Relaxed surfaces of Rb3Pd9Ge4Si2 (Imma)

Miller indices refer to the conventional cell with roughly a = 10.8 Å, b = 7.0 Å, c = 18.3 Å. A slab's termination, or an adsorbate's site, needn't be the most stable one. Unless it was free, the lattice is the bulk crystal's, which may come from another functional.

A (110) slab (16 Ge, 36 Pd, 12 Rb and 8 Si atoms), relaxed in r2SCAN with the first 27 atoms held:
72
Lattice="11.1814 0 0 -3.8693 10.4906 0 0 0 27.4443" pbc="T T F"
Pd 4.59 4.061 12.02
Pd 9.664 0.347 12.115
Pd -0.371 7.488 12.141
Rb 1.744 2.274 12.339
Rb 7.947 5.744 12.339
Rb 2.845 9.301 12.339
Pd 7.302 2.455 12.537
Pd 2.424 6.002 12.562
Pd -2.816 9.477 12.657
Si 4.706 6.161 13.325
Ge -0.408 9.785 13.293
Ge 9.647 2.551 13.414
Pd -0.326 4.754 13.642
Pd 5.839 8.377 13.802
Pd 4.692 1.51 13.961
Ge 5.901 3.713 14.19
Si 10.842 0.102 14.279
Ge 0.904 6.97 14.311
Pd 3.313 7.278 14.946
Pd 1.942 0.262 15.041
Pd 8.246 3.809 15.067
Rb 7.6 0.519 15.265
Rb 2.622 3.989 15.265
Rb -2.348 7.454 15.265
Pd 5.884 5.917 15.488
Pd 0.868 9.266 15.463
Pd -0.224 2.203 15.583
Rb -0.104 0.818 8.112
Ge 3.71 0.639 8.34
Rb 1.407 7.745 8.28
Rb 6.78 4.128 8.445
Pd 3.785 5.444 8.416
Pd -1.547 9.18 8.383
Si 4.916 7.43 8.507
Ge -0.961 4.246 8.828
Pd 1.406 3.982 9.201
Pd 7.096 7.765 9.27
Pd 6.002 0.671 9.442
Pd -1.499 6.497 9.497
Pd 3.823 2.682 9.646
Pd 4.824 9.456 9.736
Ge 8.216 1.34 10.294
Si 3.06 4.924 10.497
Ge -2.091 8.555 10.579
Pd -0.262 10.262 10.767
Pd 9.813 3.074 11.001
Pd 4.852 6.786 10.971
Ge 0.129 5.254 11.064
Si 6.372 8.677 11.365
Ge 5.159 1.711 11.453
Ge -0.786 4.589 16.081
Ge 4.206 0.976 16.352
Si 5.128 7.971 16.361
Pd 6.589 9.815 16.38
Pd 5.664 3.13 16.586
Pd 0.683 6.468 16.883
Ge 2.494 8.21 17.06
Ge 7.139 4.91 17.384
Pd 2.276 1.894 17.547
Si 0.117 1.132 17.838
Pd 6.8 7.359 17.898
Pd -1.813 5.563 18.047
Pd 0.211 3.569 18.055
Pd 1.857 10.327 18.087
Pd 4.412 9.011 18.403
Ge 4.577 1.945 18.624
Si 6.607 9.655 18.909
Rb 4.116 5.377 19.25
Pd 1.807 7.634 19.241
Rb -1.168 9.158 19.176
Ge 0.341 5.726 19.291
Rb 8.245 2.143 19.409

A (123) slab (32 Ge, 72 Pd, 24 Rb and 16 Si atoms), relaxed in r2SCAN with the first 56 atoms held:
144
Lattice="11.1814 0 0 -3.1063 21.0336 0 0 0 27.5656" pbc="T T F"
Si 1.431 3.646 11.719
Ge 0.32 10.521 11.764
Pd 8.037 18.126 12.238
Pd 10.331 4.195 12.272
Pd 6.546 9.49 12.332
Pd 9.156 11.2 12.328
Rb 9.455 7.857 12.441
Pd 0.556 12.951 12.401
Rb 10.529 0.831 12.463
Pd 1.473 6.048 12.525
Rb 8.505 14.835 12.49
Pd 5.511 16.565 12.525
Rb 4.673 4.24 12.61
Rb 3.599 11.266 12.587
Rb 2.517 18.295 12.56
Pd -0.716 20.179 12.65
Pd 4.971 0.897 12.722
Pd 7.581 2.606 12.719
Pd 3.797 7.902 12.779
Pd 2.984 15.004 12.813
Ge 2.626 1.576 13.286
Si 1.515 8.45 13.332
Ge 0.576 15.365 13.42
Ge 8.257 4.867 13.611
Ge 6.989 11.742 13.597
Pd 5.555 13.802 13.65
Si 6.106 18.755 13.654
Pd 6.592 6.731 13.787
Pd 4.577 20.615 13.778
Pd 1.316 3.578 14.191
Pd -0.7 17.462 14.182
Si -0.214 5.438 14.315
Pd 0.337 10.391 14.319
Ge -1.097 12.45 14.372
Ge -2.365 19.326 14.358
Ge 5.316 8.828 14.549
Si 4.377 15.743 14.637
Ge 6.372 1.583 14.683
Pd 4.027 2.263 15.247
Pd 2.908 9.188 15.156
Pd 2.095 16.291 15.19
Pd 1.417 0.553 15.25
Pd 6.609 4.013 15.319
Rb 3.376 5.898 15.409
Pd 0.382 7.628 15.444
Rb 2.293 12.927 15.382
Pd 4.419 18.145 15.444
Rb 1.22 19.953 15.359
Rb 9.651 2.328 15.506
Rb 8.569 9.357 15.479
Rb 7.619 16.336 15.528
Pd 5.336 11.242 15.568
Pd 7.917 12.993 15.641
Pd -0.654 14.702 15.637
Pd 9.037 6.067 15.731
Pd 6.743 19.998 15.697
Rb -2.411 19.994 7.732
Pd 8.785 3.667 8.244
Rb 4.96 9.927 8.447
Pd 3.411 0.394 8.539
Rb 5.655 2.648 8.517
Ge -0.052 16.373 8.489
Rb 3.721 16.639 8.474
Si 2.081 2.345 8.614
Pd 2.768 7.446 8.64
Ge 1.32 9.457 8.599
Pd 1.33 14.369 8.574
Ge 7.462 5.63 8.676
Rb -1.655 13.058 8.744
Rb -0.27 6.205 8.798
Ge 5.509 19.665 8.808
Si 6.094 13.616 9.203
Pd 5.148 6.088 9.435
Pd 3.882 13.019 9.469
Pd 8.531 1 9.609
Pd 3.142 20.105 9.552
Pd 0.477 18.515 9.652
Pd 7.471 7.892 9.806
Pd -0.892 9.784 9.845
Pd -2.066 17.129 9.783
Pd 0.135 2.941 9.866
Pd 2.607 4.462 9.874
Pd 1.423 11.577 9.86
Si 6.882 18.047 10.046
Pd 6.714 15.697 10.099
Ge 7.911 10.274 10.311
Ge 8.87 3.273 10.548
Ge 1.015 20.675 10.717
Pd 2.662 1.669 10.803
Si 3.183 6.644 10.755
Ge 2.074 13.883 10.758
Pd 1.662 8.526 10.901
Pd 0.477 15.81 10.881
Pd 6.563 12.257 11.188
Pd 7.536 5.347 11.274
Si 5.042 14.338 11.317
Ge 7.095 0.365 11.464
Ge 5.864 7.25 11.487
Pd 5.451 19.351 11.455
Ge -0.734 17.848 11.692
Ge 5.57 13.63 16.131
Si 4.501 20.598 16.171
Ge 1.871 2.76 16.492
Pd 0.424 4.82 16.498
Ge 6.653 6.458 16.527
Si 1.073 9.86 16.526
Pd -0.525 11.728 16.594
Ge -0.19 16.946 16.647
Pd -1.784 19.067 16.762
Pd 5.221 8.644 17.009
Pd 4.336 15.648 17.051
Pd 6.298 1.449 17.165
Si 2.825 17.493 17.182
Ge 4.813 3.399 17.251
Ge 3.728 10.462 17.5
Ge 0.054 0.013 17.564
Si -0.563 6.669 17.693
Pd 8.817 0.354 18.039
Pd 8.432 7.495 18.046
Pd 4.268 12.801 17.989
Ge 9.088 13.113 17.964
Pd -1.916 15.546 18.049
Pd -0.463 9.092 18.061
Pd 6.808 14.189 18.137
Pd 3.449 19.697 18.055
Pd 0.306 2.369 18.295
Pd 5.052 5.503 18.334
Pd 1.543 11.149 18.434
Pd 2.69 3.969 18.478
Pd 1.071 18.261 18.48
Ge -1.265 17.736 18.882
Ge 6.187 7.511 18.967
Ge 0.46 4.838 19.096
Si -0.811 11.317 19.068
Rb 6.456 18.169 19.197
Rb 8.243 4.162 19.262
Pd 3.421 16.896 19.319
Si 6.801 0.702 19.365
Ge 4.751 14.827 19.402
Rb 3.016 0.312 19.454
Pd 5.365 2.574 19.451
Rb 1.037 14.539 19.451
Rb 2.476 7.741 19.559
Rb 6.778 10.962 19.607

A (111) slab (32 Ge, 72 Pd, 24 Rb and 16 Si atoms), relaxed in r2SCAN with the first 53 atoms held:
144
Lattice="12.7875 0 0 3.8177 19.2568 0 0 0 26.7465" pbc="T T F"
Pd 7.719 9.519 11.298
Pd 3.714 4.574 11.407
Pd 14.612 9.655 11.724
Pd 12.224 14.299 11.711
Pd 12.558 0.055 11.814
Si 3.261 11.583 11.909
Ge 6.235 5.023 11.965
Rb 4.772 8.119 11.979
Ge 14.723 14.114 12.01
Si 7.745 1.312 12.114
Rb 13.075 17.508 12.055
Pd 1.446 6.532 12.278
Pd 3.355 16.161 12.278
Pd 10.211 1.778 12.466
Pd 5.726 11.407 12.466
Pd 8.098 6.653 12.654
Pd 10.007 16.281 12.654
Si 12.677 2.244 12.818
Rb 11.166 5.305 12.877
Ge 9.518 8.7 12.922
Si 8.192 11.23 13.023
Rb 6.681 14.694 12.953
Ge 5.218 17.79 12.967
Pd 7.865 3.501 13.118
Pd 12.016 8.514 13.221
Pd 9.628 13.159 13.208
Pd 7.739 18.239 13.525
Pd 3.734 13.295 13.634
Pd 1.679 3.695 13.725
Ge 10.238 18.564 13.661
Rb 4.772 2.347 13.82
Ge 3.309 5.603 13.783
Ge 1.75 8.471 13.936
Rb 13.075 11.727 13.899
Pd 3.38 10.379 13.995
Pd 1.326 0.779 14.085
Ge 11.427 14.767 14.058
Pd 13.925 15.092 14.194
Pd 8.219 0.915 14.512
Pd 5.83 5.56 14.498
Pd 9.982 10.573 14.602
Si 9.654 2.844 14.697
Ge 8.329 5.374 14.797
Rb 6.681 8.769 14.843
Ge 3.659 15.541 14.752
Rb 14.983 18.636 14.767
Si 5.169 11.83 14.902
Pd 9.749 7.421 15.065
Pd 11.658 17.05 15.065
Pd 12.12 2.667 15.254
Pd 7.635 12.296 15.254
Pd 3.613 7.542 15.442
Pd 5.522 17.17 15.442
Rb 2.77 1.226 6.694
Rb 9.208 9.825 7.619
Pd 12.936 11.764 8.027
Rb 11.106 16.839 8.028
Pd 11.833 1.197 8.154
Ge 12.863 3.375 8.167
Ge 6.531 17.047 8.254
Pd 4.361 18.072 8.255
Rb 2.79 7.03 8.425
Rb 4.153 13.956 8.422
Ge 7.583 12.904 8.485
Ge 11.371 7.127 8.608
Pd 12.74 9.171 8.81
Pd 14.212 18.189 8.835
Si 14.667 10.45 8.946
Pd 10.058 13.503 8.858
Ge 4.669 3.458 9.044
Pd 8.483 18.32 8.95
Si 5.883 1.116 9.131
Rb 9.136 4.053 9.089
Ge 12.5 13.862 9.125
Pd 2.243 3.822 9.166
Pd 6.118 8.89 9.153
Pd 7.716 15.194 9.385
Pd 12.651 5.336 9.71
Pd 5.915 5.561 9.664
Pd 8.304 0.792 9.935
Pd 4.019 10.743 9.906
Si 6.403 11.112 9.868
Pd 14.319 15.355 9.97
Ge 7.678 7.244 10.059
Ge 15.981 17.207 10.101
Si 10.711 0.78 10.177
Pd 14.278 12.357 10.325
Pd 12.205 2.594 10.497
Rb 2.65 1.005 10.723
Pd 10.013 7.706 10.7
Pd 5.696 16.976 10.677
Ge 12.65 7.779 10.832
Pd 6.289 2.766 10.916
Rb 11.149 11.043 10.915
Pd 8.095 12.462 10.982
Ge 9.665 14.43 11.017
Ge 8.22 17.098 11.074
Pd 9.753 19.095 11.26
Ge 1.266 4.205 11.366
Si 10.164 12.758 15.489
Ge 11.564 9.034 15.69
Si 1.824 2.458 15.766
Rb 13.162 6.031 15.79
Rb 8.665 15.944 15.82
Ge 7.021 19.193 15.813
Pd 3.278 4.456 15.908
Pd 5.265 14.013 15.874
Pd 9.754 19.183 16.014
Pd 14.041 9.418 16.223
Pd 10.096 4.629 16.384
Ge 3.798 9.899 16.401
Pd 11.988 14.141 16.431
Ge 13.932 15.694 16.555
Pd 9.918 1.755 16.774
Pd 11.555 11.259 16.778
Ge 12.07 19.159 16.811
Pd 7.556 6.349 16.877
Ge 5.048 6.02 17.031
Pd 5.637 11.418 17.181
Pd 3.484 16.174 17.157
Pd 3.597 2.049 17.352
Si 7.079 13.342 17.544
Si 11.63 3.28 17.648
Ge 9.937 6.878 17.627
Pd 9.493 13.175 17.632
Pd 1.212 3.527 17.746
Pd 5.137 8.394 17.704
Pd 13.728 17.719 17.723
Ge 5.848 15.568 17.776
Pd 6.693 17.819 17.89
Pd 11.859 8.487 17.997
Rb 7.136 3.163 18.062
Ge 4.736 0.063 18.163
Si 3.647 4.217 18.296
Pd 11.661 5.429 18.515
Rb 8.612 10.022 18.489
Pd 2.783 10.206 18.495
Si 11.956 12.888 18.545
Ge 13.19 10.594 18.604
Rb 0.195 0.203 18.65
Pd 13.39 14.736 18.689
Rb 3.412 13.249 19.08
Rb 10.529 16.434 19.066
Rb 2.069 7.136 19.372
